Relaxed point defects in SiPSe (Pnna)

Each is one defect in a periodic cell, named by the atoms that it adds and removes. Nearby atoms may have rearranged, and its site needn't be the most stable one. Unless it was free, the lattice is the bulk crystal's, which may come from another functional.

One Se vacancy (P16Se15Si16), loosely relaxed in r2SCAN+rVV10:
47
Lattice="9.6737 0 0 4.8368 -9.5692 0 0 0 -12.0283" pbc="T T T"
Se 6.973 -6.315 -10.685
Se 9.98 -3.285 -10.688
Se 5.219 -3.29 -10.63
Se 11.793 -6.263 -10.549
P 9.248 -8.78 -10.323
P 2.809 -0.774 -10.262
P 14.022 -8.815 -10.169
P 7.604 -0.842 -10.242
Si 6.026 -4.878 -9.212
Si 10.984 -4.642 -9.165
Si 8.338 -7.153 -9.052
Si 8.639 -2.444 -9.043
Si 4.103 -2.147 -8.973
Si 12.978 -7.268 -8.882
Si 5.834 -0.263 -8.859
Si 1.206 -0.014 -8.816
P 9.33 -5.512 -7.762
P 7.638 -4.052 -7.783
P 4.417 -5.59 -7.721
P 2.999 -3.867 -7.709
Se 6.984 -8.045 -7.4
Se 10.04 -1.611 -7.404
Se 11.545 -8.286 -7.347
Se 4.498 -7.998 -4.706
Se 9.296 -7.96 -4.656
Se 7.564 -1.563 -4.706
Se 2.781 -1.536 -4.689
P 11.7 -5.518 -4.257
P 6.862 -5.524 -4.242
P 5.226 -4.013 -4.239
P 10.063 -4.009 -4.244
Si 13.291 -9.566 -3.304
Si 8.46 -9.549 -3.252
Si 5.839 -7.155 -3.034
Si 10.692 -7.141 -3.027
Si 1.417 -2.388 -3.039
Si 6.239 -2.392 -3.021
Si 3.627 -4.773 -2.784
Si 8.469 -4.773 -2.775
P 6.846 -8.785 -1.824
P 11.712 -8.777 -1.842
P 10.054 -0.765 -1.849
P 5.241 -0.749 -1.82
Se 4.527 -6.303 -1.359
Se 7.551 -3.253 -1.355
Se 2.722 -3.245 -1.362
Se 9.408 -6.275 -1.343

One Se vacancy (P16Se15Si16, charge -2), loosely relaxed in r2SCAN+rVV10:
47
Lattice="9.6737 0 0 4.8368 -9.5692 0 0 0 -12.0283" pbc="T T T"
Se 11.812 -6.342 -10.674
Se 9.94 -3.36 -10.672
Se 5.182 -3.187 -10.675
Se 6.937 -6.282 -10.612
P 7.718 -0.762 -10.271
P 4.518 -8.8 -10.152
P 9.213 -8.806 -10.241
P 2.949 -0.943 -9.936
Si 10.924 -4.831 -9.203
Si 5.982 -4.69 -9.205
Si 8.637 -2.428 -9.055
Si 8.266 -7.173 -9.002
Si 13.065 -7.216 -8.952
Si 5.95 -0.224 -8.887
Si 1.276 -0.061 -8.724
Si 4.388 -2.321 -8.594
P 4.403 -5.535 -7.802
P 9.265 -5.546 -7.769
P 2.837 -4.013 -7.832
P 7.618 -4.02 -7.79
Se 11.631 -8.197 -7.425
Se 9.983 -1.62 -7.36
Se 6.942 -8.036 -7.315
Se 4.467 -7.97 -4.721
Se 9.297 -7.948 -4.666
Se 2.784 -1.544 -4.712
Se 7.516 -1.538 -4.737
P 11.688 -5.516 -4.254
P 6.848 -5.51 -4.245
P 5.206 -4.008 -4.241
P 10.049 -4.012 -4.25
Si 13.264 -9.554 -3.332
Si 8.445 -9.542 -3.272
Si 1.41 -2.387 -3.059
Si 5.822 -7.148 -3.047
Si 10.669 -7.127 -3.014
Si 6.219 -2.377 -3.031
Si 3.61 -4.761 -2.774
Si 8.455 -4.76 -2.772
P 11.701 -8.771 -1.85
P 10.03 -0.766 -1.883
P 6.825 -8.784 -1.846
P 5.216 -0.735 -1.824
Se 4.53 -6.29 -1.358
Se 2.697 -3.227 -1.357
Se 7.542 -3.223 -1.365
Se 9.368 -6.275 -1.333

One Se vacancy (P16Se15Si16, charge -1, atomic moments summing to 0.4 μB), relaxed in r2SCAN+rVV10:
47
Lattice="9.6737 0 0 4.8368 -9.5692 0 0 0 -12.0283" pbc="T T T"
Se 6.955 -6.304 -10.68
Se 9.97 -3.325 -10.69
Se 11.796 -6.305 -10.626
Se 5.175 -3.218 -10.573
P 9.256 -8.785 -10.292
P 7.656 -0.788 -10.264
P 14.108 -8.797 -10.176
P 2.862 -0.842 -10.143
Si 6.009 -4.825 -9.23
Si 10.948 -4.748 -9.19
Si 8.64 -2.428 -9.072
Si 8.304 -7.167 -9.049
Si 13.026 -7.234 -8.935
Si 5.911 -0.226 -8.87
Si 1.232 -0.033 -8.795
Si 4.153 -2.16 -8.74
P 4.411 -5.578 -7.764
P 9.276 -5.531 -7.778
P 2.892 -3.968 -7.767
P 7.623 -4.032 -7.818
Se 11.602 -8.212 -7.394
Se 6.974 -8.052 -7.382
Se 10.017 -1.62 -7.401
Se 4.493 -7.989 -4.711
Se 9.302 -7.959 -4.663
Se 7.551 -1.555 -4.717
Se 2.784 -1.544 -4.699
P 11.695 -5.518 -4.255
P 6.86 -5.519 -4.24
P 5.22 -4.013 -4.24
P 10.058 -4.009 -4.244
Si 13.287 -9.564 -3.314
Si 8.458 -9.549 -3.263
Si 5.836 -7.154 -3.036
Si 10.684 -7.137 -3.021
Si 1.42 -2.389 -3.043
Si 6.235 -2.388 -3.025
Si 3.622 -4.771 -2.78
Si 8.466 -4.768 -2.768
P 10.05 -0.767 -1.856
P 6.844 -8.787 -1.829
P 11.713 -8.776 -1.845
P 5.236 -0.744 -1.823
Se 4.527 -6.302 -1.357
Se 2.72 -3.239 -1.357
Se 7.545 -3.242 -1.353
Se 9.391 -6.282 -1.337

One Se vacancy (P16Se15Si16), relaxed in HSE06:
47
Lattice="9.6737 0 0 4.8368 -9.5692 0 0 0 -12.0283" pbc="T T T"
Se 6.969 -6.337 -10.683
Se 9.997 -3.277 -10.683
Se 5.238 -3.288 -10.607
Se 11.772 -6.273 -10.529
P 9.237 -8.782 -10.312
P 2.807 -0.767 -10.241
P 7.606 -0.848 -10.217
P 14.011 -8.825 -10.139
Si 6.034 -4.893 -9.22
Si 10.984 -4.639 -9.165
Si 8.326 -7.156 -9.048
Si 8.652 -2.455 -9.046
Si 4.104 -2.15 -8.978
Si 12.964 -7.268 -8.875
Si 5.826 -0.265 -8.864
Si 1.203 -0.015 -8.802
P 9.331 -5.521 -7.778
P 7.647 -4.064 -7.804
P 4.415 -5.587 -7.741
P 3.007 -3.866 -7.727
Se 11.533 -8.295 -7.362
Se 6.961 -8.025 -7.41
Se 10.051 -1.632 -7.419
Se 4.483 -7.976 -4.692
Se 2.797 -1.553 -4.673
Se 7.582 -1.565 -4.689
Se 9.284 -7.945 -4.646
P 6.86 -5.518 -4.228
P 11.697 -5.514 -4.243
P 5.23 -4.01 -4.224
P 10.065 -4.009 -4.231
Si 13.294 -9.557 -3.307
Si 8.461 -9.545 -3.261
Si 5.831 -7.148 -3.035
Si 10.68 -7.133 -3.026
Si 1.426 -2.389 -3.038
Si 6.25 -2.387 -3.021
Si 3.626 -4.768 -2.781
Si 8.469 -4.767 -2.77
P 11.708 -8.775 -1.862
P 0.387 -0.759 -1.869
P 6.841 -8.786 -1.847
P 5.245 -0.739 -1.84
Se 4.514 -6.308 -1.372
Se 9.393 -6.28 -1.352
Se 2.733 -3.231 -1.371
Se 7.565 -3.235 -1.364

One Se vacancy (P16Se15Si16, charge -1, atomic moments summing to 0.4 μB), relaxed in HSE06:
47
Lattice="9.6737 0 0 4.8368 -9.5692 0 0 0 -12.0283" pbc="T T T"
Se 6.947 -6.321 -10.672
Se 9.98 -3.322 -10.682
Se 11.775 -6.321 -10.613
Se 5.196 -3.208 -10.554
P 9.242 -8.791 -10.282
P 14.101 -8.803 -10.151
P 7.659 -0.785 -10.241
P 2.875 -0.847 -10.106
Si 6.018 -4.827 -9.234
Si 10.946 -4.752 -9.193
Si 8.651 -2.434 -9.072
Si 8.289 -7.174 -9.045
Si 13.012 -7.233 -8.932
Si 5.903 -0.226 -8.87
Si 1.233 -0.034 -8.783
Si 4.177 -2.175 -8.727
P 4.411 -5.576 -7.785
P 9.276 -5.543 -7.796
P 2.89 -3.976 -7.78
P 7.638 -4.04 -7.831
Se 11.594 -8.217 -7.41
Se 6.943 -8.03 -7.39
Se 10.024 -1.631 -7.412
Se 4.474 -7.967 -4.7
Se 9.293 -7.947 -4.659
Se 2.798 -1.558 -4.683
Se 7.572 -1.559 -4.7
P 6.857 -5.514 -4.227
P 11.692 -5.514 -4.24
P 5.224 -4.009 -4.225
P 10.06 -4.01 -4.228
Si 13.288 -9.553 -3.318
Si 8.46 -9.545 -3.275
Si 5.824 -7.146 -3.04
Si 10.669 -7.131 -3.024
Si 1.429 -2.391 -3.043
Si 6.247 -2.384 -3.025
Si 3.621 -4.765 -2.777
Si 8.463 -4.764 -2.764
P 6.838 -8.787 -1.859
P 11.704 -8.775 -1.867
P 0.383 -0.758 -1.883
P 5.238 -0.736 -1.845
Se 4.514 -6.306 -1.372
Se 2.732 -3.224 -1.368
Se 7.56 -3.226 -1.363
Se 9.374 -6.288 -1.348

One Se vacancy (P16Se15Si16, charge -2), relaxed in HSE06:
47
Lattice="9.6737 0 0 4.8368 -9.5692 0 0 0 -12.0283" pbc="T T T"
Se 11.79 -6.36 -10.665
Se 9.951 -3.364 -10.657
Se 5.194 -3.176 -10.653
Se 6.922 -6.292 -10.604
P 9.21 -8.81 -10.235
P 7.723 -0.753 -10.247
P 4.511 -8.799 -10.13
P 2.974 -0.95 -9.899
Si 10.92 -4.846 -9.201
Si 5.986 -4.692 -9.21
Si 8.648 -2.428 -9.056
Si 8.252 -7.181 -9.01
Si 13.051 -7.211 -8.953
Si 5.944 -0.226 -8.885
Si 1.281 -0.062 -8.726
Si 4.414 -2.337 -8.571
P 9.251 -5.556 -7.788
P 4.4 -5.533 -7.819
P 2.827 -4.024 -7.847
P 7.628 -4.02 -7.805
Se 11.623 -8.195 -7.449
Se 9.988 -1.62 -7.373
Se 6.927 -8.027 -7.332
Se 4.449 -7.949 -4.708
Se 9.286 -7.938 -4.665
Se 2.796 -1.558 -4.692
Se 7.542 -1.544 -4.717
P 6.844 -5.505 -4.233
P 11.684 -5.513 -4.24
P 5.209 -4.002 -4.228
P 10.05 -4.011 -4.237
Si 8.449 -9.538 -3.284
Si 13.267 -9.545 -3.334
Si 1.42 -2.39 -3.054
Si 5.806 -7.136 -3.047
Si 10.652 -7.122 -3.019
Si 6.235 -2.375 -3.029
Si 3.609 -4.756 -2.771
Si 8.452 -4.757 -2.767
P 6.82 -8.782 -1.873
P 11.691 -8.771 -1.871
P 10.039 -0.756 -1.904
P 5.222 -0.729 -1.845
Se 4.511 -6.296 -1.368
Se 2.713 -3.214 -1.365
Se 7.559 -3.21 -1.371
Se 9.35 -6.284 -1.343
